Relaxed surfaces of Mo3Ir (Pm-3n)

Miller indices refer to the conventional cell with roughly a = 5.0 Å. A slab's termination, or an adsorbate's site, needn't be the most stable one. Unless it was free, the lattice is the bulk crystal's, which may come from another functional.

A (100) slab (8 Ir and 24 Mo atoms), relaxed in RPBE:
32
Lattice="7.0864 0 0 0 7.0864 0 0 0 24.6017" pbc="T T F"
Mo 1.772 1.772 7.489
Ir 3.487 0.057 8.56
Ir 0.057 3.487 8.56
Mo 6.13 0.824 8.686
Mo 4.5 2.719 8.686
Mo 2.719 4.5 8.686
Mo 0.824 6.13 8.686
Mo 5.315 5.315 9.617
Mo 1.772 1.772 9.812
Ir 0.013 0.013 11.068
Mo 4.414 0.9 11.065
Mo 6.216 2.643 11.065
Ir 3.531 3.531 11.068
Mo 0.9 4.414 11.065
Mo 2.643 6.216 11.065
Mo 5.315 5.315 12.163
Mo 1.772 1.772 12.439
Mo 6.186 0.871 13.536
Mo 4.443 2.672 13.536
Ir 7.074 3.556 13.534
Mo 2.672 4.443 13.536
Mo 0.871 6.186 13.536
Ir 3.556 7.074 13.534
Mo 5.315 5.315 14.79
Mo 1.772 1.772 14.985
Mo 4.367 0.956 15.916
Mo 6.262 2.587 15.916
Mo 0.956 4.367 15.916
Mo 2.587 6.262 15.916
Ir 3.6 3.6 16.042
Ir 7.03 7.03 16.042
Mo 5.315 5.315 17.113

A (100) slab with N added as an adsorbate (8 Ir, 24 Mo and 1 N atoms), relaxed in RPBE with the first 17 atoms held:
33
Lattice="7.0864 0 0 0 7.0864 0 0 0 24.6017" pbc="T T F"
Mo 1.772 1.772 6.239
Ir 3.487 0.057 7.31
Ir 0.057 3.487 7.31
Mo 6.13 0.824 7.436
Mo 4.5 2.719 7.436
Mo 2.719 4.5 7.436
Mo 0.824 6.13 7.436
Mo 5.315 5.315 8.367
Mo 1.772 1.772 8.562
Ir 0.013 0.013 9.818
Mo 4.414 0.9 9.815
Mo 6.216 2.643 9.815
Ir 3.531 3.531 9.818
Mo 0.9 4.414 9.815
Mo 2.643 6.216 9.815
Mo 5.315 5.315 10.913
Mo 1.772 1.772 11.189
Mo 4.443 2.658 12.236
Mo 0.885 6.187 12.236
Mo 6.206 0.888 12.329
Ir 7.04 3.589 12.301
Mo 2.655 4.423 12.329
Ir 3.571 7.059 12.306
Mo 5.313 5.316 13.528
Mo 1.84 1.703 13.709
Mo 6.369 2.51 14.657
Mo 1.033 4.261 14.657
Mo 4.411 0.938 14.764
Ir 3.726 3.521 14.751
Mo 2.605 6.218 14.764
Ir 0.023 6.904 14.751
Mo 5.238 5.391 15.958
N 3.918 6.712 16.256

A (100) slab with O added as an adsorbate (8 Ir, 24 Mo and 1 O atoms), relaxed in RPBE with the first 17 atoms held:
33
Lattice="7.0864 0 0 0 7.0864 0 0 0 24.6017" pbc="T T F"
Mo 1.772 1.772 6.239
Ir 3.487 0.057 7.31
Ir 0.057 3.487 7.31
Mo 6.13 0.824 7.436
Mo 4.5 2.719 7.436
Mo 2.719 4.5 7.436
Mo 0.824 6.13 7.436
Mo 5.315 5.315 8.367
Mo 1.772 1.772 8.562
Ir 0.013 0.013 9.818
Mo 4.414 0.9 9.815
Mo 6.216 2.643 9.815
Ir 3.531 3.531 9.818
Mo 0.9 4.414 9.815
Mo 2.643 6.216 9.815
Mo 5.315 5.315 10.913
Mo 1.772 1.772 11.189
Mo 4.474 2.674 12.213
Mo 0.869 6.156 12.213
Mo 6.184 0.856 12.341
Ir 7.085 3.545 12.323
Mo 2.687 4.446 12.341
Ir 3.546 7.083 12.328
Mo 5.323 5.307 13.527
Mo 1.845 1.698 13.722
Mo 6.358 2.494 14.666
Ir 3.726 3.477 14.749
Mo 1.05 4.272 14.666
Ir 0.066 6.904 14.749
Mo 4.435 0.916 14.767
Mo 2.628 6.195 14.767
Mo 5.299 5.33 15.877
O 3.914 6.715 16.323

A (210) slab (16 Ir and 48 Mo atoms), relaxed in RPBE:
64
Lattice="5.0108 0 0 0 22.4092 0 0 0 23.5437" pbc="T T F"
Ir 0 22.24 7.631
Mo 0 4.559 8.002
Mo 0 15.724 8.086
Mo 2.505 0.688 8.224
Ir 2.505 3.413 8.328
Ir 2.505 14.598 8.411
Mo 2.505 6.167 8.453
Mo 2.505 11.883 8.53
Mo 2.505 17.34 8.493
Mo 1.281 20.13 8.638
Mo 3.73 20.13 8.638
Mo 1.264 9.03 8.712
Mo 3.747 9.03 8.712
Mo 0 2.298 8.846
Mo 0 13.48 9.076
Ir 0 6.805 9.294
Ir 0 17.992 9.36
Mo 0 11.195 10.067
Mo 0 0.069 10.165
Mo 2.505 1.662 10.464
Mo 1.255 4.464 10.574
Mo 3.755 4.464 10.574
Mo 2.505 7.298 10.593
Mo 1.247 15.638 10.645
Mo 3.763 15.638 10.645
Ir 2.505 21.354 10.594
Mo 2.505 12.892 10.683
Mo 2.505 18.39 10.658
Ir 2.505 10.146 10.766
Mo 0 20.247 11.343
Mo 0 9.067 11.437
Ir 0 2.289 11.672
Ir 0 13.398 11.871
Mo 0 6.62 12.106
Mo 0 17.849 12.2
Ir 2.505 5.54 12.778
Mo 1.247 0.049 12.899
Mo 3.763 0.049 12.899
Mo 2.505 2.795 12.86
Mo 2.505 19.706 12.886
Mo 2.505 8.388 12.95
Mo 1.255 11.222 12.97
Mo 3.755 11.222 12.97
Ir 2.505 16.742 12.95
Mo 2.505 14.024 13.079
Mo 0 15.617 13.379
Mo 0 4.491 13.476
Ir 0 8.882 14.25
Ir 0 20.104 14.183
Mo 0 2.206 14.468
Mo 0 13.388 14.698
Mo 1.264 6.656 14.832
Mo 3.747 6.656 14.832
Mo 1.281 17.966 14.905
Mo 3.73 17.966 14.905
Mo 2.505 3.804 15.014
Ir 2.505 1.089 15.133
Mo 2.505 9.519 15.09
Mo 2.505 20.755 15.051
Ir 2.505 12.274 15.216
Mo 2.505 14.999 15.319
Mo 0 11.128 15.541
Mo 0 22.372 15.458
Ir 0 15.856 15.913

A (211) slab (10 Ir and 30 Mo atoms), relaxed in RPBE:
40
Lattice="7.0864 0 0 0 8.679 0 0 0 23.7855" pbc="T T F"
Mo 2.428 3.595 7.649
Mo 4.658 7.935 7.649
Mo 1.659 0.502 7.899
Ir 6.997 2.794 7.913
Mo 5.427 4.842 7.899
Ir 0.089 7.133 7.913
Mo 4.299 2.202 8.301
Mo 2.788 6.542 8.301
Mo 6.156 0.763 9.311
Mo 0.93 5.103 9.311
Mo 1.797 2.167 9.802
Mo 5.289 6.507 9.802
Ir 3.466 0.016 9.888
Ir 3.621 4.355 9.888
Mo 6.225 3.66 10.392
Mo 0.862 8 10.392
Mo 4.428 2.149 11.323
Mo 2.658 6.489 11.323
Ir 0 1.447 11.893
Mo 1.777 3.616 11.893
Ir 0 5.786 11.893
Mo 5.31 7.956 11.893
Mo 2.658 0.744 12.462
Mo 4.428 5.083 12.462
Mo 6.225 3.573 13.393
Mo 0.862 7.912 13.393
Ir 3.621 2.877 13.897
Ir 3.466 7.217 13.897
Mo 5.289 0.726 13.983
Mo 1.797 5.065 13.983
Mo 0.93 2.13 14.475
Mo 6.156 6.469 14.475
Mo 2.788 0.691 15.485
Mo 4.299 5.03 15.485
Ir 0.089 0.099 15.872
Mo 5.427 2.391 15.887
Ir 6.997 4.439 15.872
Mo 1.659 6.73 15.887
Mo 2.428 3.637 16.137
Mo 4.658 7.977 16.137

A (211) slab with N added as an adsorbate (10 Ir, 30 Mo and 1 N atoms), relaxed in RPBE with the first 22 atoms held:
41
Lattice="7.0864 0 0 0 8.679 0 0 0 23.7855" pbc="T T F"
Mo 2.428 3.595 6.399
Mo 4.658 7.935 6.399
Mo 1.659 0.502 6.649
Mo 5.427 4.842 6.649
Ir 6.997 2.794 6.663
Ir 0.089 7.133 6.663
Mo 4.299 2.202 7.051
Mo 2.788 6.542 7.051
Mo 6.156 0.763 8.061
Mo 0.93 5.103 8.061
Ir 3.466 0.016 8.638
Mo 1.797 2.167 8.552
Ir 3.621 4.355 8.638
Mo 5.289 6.507 8.552
Mo 6.225 3.66 9.142
Mo 0.862 8 9.142
Mo 4.428 2.149 10.073
Mo 2.658 6.489 10.073
Ir 0 1.447 10.643
Mo 1.777 3.616 10.643
Ir 0 5.786 10.643
Mo 5.31 7.956 10.643
Mo 2.665 0.742 11.223
Mo 4.412 5.098 11.216
Mo 6.204 3.578 12.127
Mo 0.858 7.913 12.128
Ir 3.604 2.944 12.649
Mo 5.289 0.758 12.715
Ir 3.461 7.22 12.666
Mo 1.775 5.073 12.77
Mo 0.902 2.137 13.237
Mo 6.14 6.467 13.214
Mo 2.784 0.723 14.207
Mo 4.312 5.056 14.346
Mo 5.385 2.303 14.641
Ir 6.948 4.399 14.62
Ir 0.107 8.666 14.583
Mo 1.808 6.689 14.785
Mo 2.331 3.472 14.9
Mo 4.592 7.885 15.02
N 3.513 6.31 15.683

A (211) slab with N added as an adsorbate (10 Ir, 30 Mo and 1 N atoms), relaxed in RPBE with the first 22 atoms held:
41
Lattice="7.0864 0 0 0 8.679 0 0 0 23.7855" pbc="T T F"
Mo 2.428 3.595 6.399
Mo 4.658 7.935 6.399
Mo 1.659 0.502 6.649
Mo 5.427 4.842 6.649
Ir 6.997 2.794 6.663
Ir 0.089 7.133 6.663
Mo 4.299 2.202 7.051
Mo 2.788 6.542 7.051
Mo 6.156 0.763 8.061
Mo 0.93 5.103 8.061
Ir 3.466 0.016 8.638
Mo 1.797 2.167 8.552
Ir 3.621 4.355 8.638
Mo 5.289 6.507 8.552
Mo 6.225 3.66 9.142
Mo 0.862 8 9.142
Mo 4.428 2.149 10.073
Mo 2.658 6.489 10.073
Ir 0 1.447 10.643
Mo 1.777 3.616 10.643
Ir 0 5.786 10.643
Mo 5.31 7.956 10.643
Mo 2.645 0.756 11.208
Mo 4.444 5.114 11.201
Mo 6.212 3.568 12.125
Mo 0.858 7.939 12.154
Ir 3.568 2.905 12.597
Mo 5.272 0.746 12.734
Mo 1.742 5.096 12.735
Ir 3.432 7.226 12.664
Mo 6.17 6.494 13.192
Mo 0.911 2.183 13.297
Mo 4.346 5.031 14.132
Mo 2.774 0.732 14.212
Ir 0.159 0.048 14.593
Mo 5.386 2.353 14.637
Ir 6.916 4.458 14.69
Mo 1.755 6.609 14.815
Mo 4.676 7.986 14.868
Mo 2.494 3.677 15.017
N 1.378 5.015 15.904

A (211) slab with O added as an adsorbate (10 Ir, 30 Mo and 1 O atoms), relaxed in RPBE with the first 22 atoms held:
41
Lattice="7.0864 0 0 0 8.679 0 0 0 23.7855" pbc="T T F"
Mo 2.428 3.595 6.399
Mo 4.658 7.935 6.399
Mo 1.659 0.502 6.649
Mo 5.427 4.842 6.649
Ir 6.997 2.794 6.663
Ir 0.089 7.133 6.663
Mo 4.299 2.202 7.051
Mo 2.788 6.542 7.051
Mo 6.156 0.763 8.061
Mo 0.93 5.103 8.061
Ir 3.466 0.016 8.638
Mo 1.797 2.167 8.552
Ir 3.621 4.355 8.638
Mo 5.289 6.507 8.552
Mo 6.225 3.66 9.142
Mo 0.862 8 9.142
Mo 4.428 2.149 10.073
Mo 2.658 6.489 10.073
Ir 0 1.447 10.643
Mo 1.777 3.616 10.643
Ir 0 5.786 10.643
Mo 5.31 7.956 10.643
Mo 2.671 0.752 11.215
Mo 4.417 5.071 11.222
Mo 6.222 3.567 12.129
Mo 0.88 7.916 12.138
Ir 3.489 7.283 12.641
Ir 3.624 2.862 12.673
Mo 1.795 5.084 12.719
Mo 5.312 0.728 12.777
Mo 0.949 2.114 13.194
Mo 6.187 6.464 13.247
Mo 4.278 5.061 14.207
Mo 2.763 0.705 14.346
Ir 0.12 0.083 14.636
Ir 6.977 4.307 14.591
Mo 1.708 6.695 14.623
Mo 5.309 2.36 14.752
Mo 4.757 7.801 14.897
Mo 2.461 3.576 14.987
O 3.555 1.981 15.756
